Relaxed structures: Mg4PbP2As2

In Mg4PbP2As2, one As atom in 8 (4-fold site) was replaced by Si or Ge. All runs used one cell of 36 atoms, in which the atoms and the lattice relaxed.

Si substituting for As (4-fold site) in Mg4PbP2As2 (P4/mmm), 1 in 8, relaxed in r2SCAN (VASP):
{"group": "I4/mmm", "cell": {"a": 8.772, "c": 23.003}, "sites": [["As", "2a", 0, 0, 0], ["As", "4c", 0, 0.5, 0], ["As", "4d", 0, 0.5, 0.25], ["As", "4e", 0, 0, 0.2465], ["Mg", "16n", 0, 0.2491, 0.3204], ["Mg", "16n", 0, 0.2519, 0.1731], ["P", "16m", 0.2455, 0.2455, 0.3734], ["Pb", "8h", 0.2464, 0.2464, 0], ["Si", "2b", 0, 0, 0.5]]}

Si substituting for As (4-fold site) in Mg4PbP2As2 (P4/mmm), 1 in 8, relaxed in PBEsol (VASP):
{"group": "I4/mmm", "cell": {"a": 8.733, "c": 22.905}, "sites": [["As", "2a", 0, 0, 0], ["As", "4c", 0, 0.5, 0], ["As", "4d", 0, 0.5, 0.25], ["As", "4e", 0, 0, 0.2449], ["Mg", "16n", 0, 0.2482, 0.3194], ["Mg", "16n", 0, 0.2528, 0.1711], ["P", "16m", 0.2433, 0.2433, 0.3752], ["Pb", "8h", 0.2466, 0.2466, 0], ["Si", "2b", 0, 0, 0.5]]}

Ge substituting for As (4-fold site) in Mg4PbP2As2 (P4/mmm), 1 in 8, relaxed in r2SCAN (VASP):
{"group": "I4/mmm", "cell": {"a": 8.78, "c": 22.995}, "sites": [["As", "2a", 0, 0, 0], ["As", "4c", 0, 0.5, 0], ["As", "4d", 0, 0.5, 0.25], ["As", "4e", 0, 0, 0.2465], ["Ge", "2b", 0, 0, 0.5], ["Mg", "16n", 0, 0.2491, 0.3202], ["Mg", "16n", 0, 0.2519, 0.173], ["P", "16m", 0.2454, 0.2454, 0.3734], ["Pb", "8h", 0.243, 0.243, 0]]}

Ge substituting for As (4-fold site) in Mg4PbP2As2 (P4/mmm), 1 in 8, relaxed in PBEsol (VASP):
{"group": "I4/mmm", "cell": {"a": 8.744, "c": 22.887}, "sites": [["As", "2a", 0, 0, 0], ["As", "4c", 0, 0.5, 0], ["As", "4d", 0, 0.5, 0.25], ["As", "4e", 0, 0, 0.2447], ["Ge", "2b", 0, 0, 0.5], ["Mg", "16n", 0, 0.2482, 0.3191], ["Mg", "16n", 0, 0.2529, 0.1708], ["P", "16m", 0.243, 0.243, 0.3752], ["Pb", "8h", 0.2429, 0.2429, 0]]}
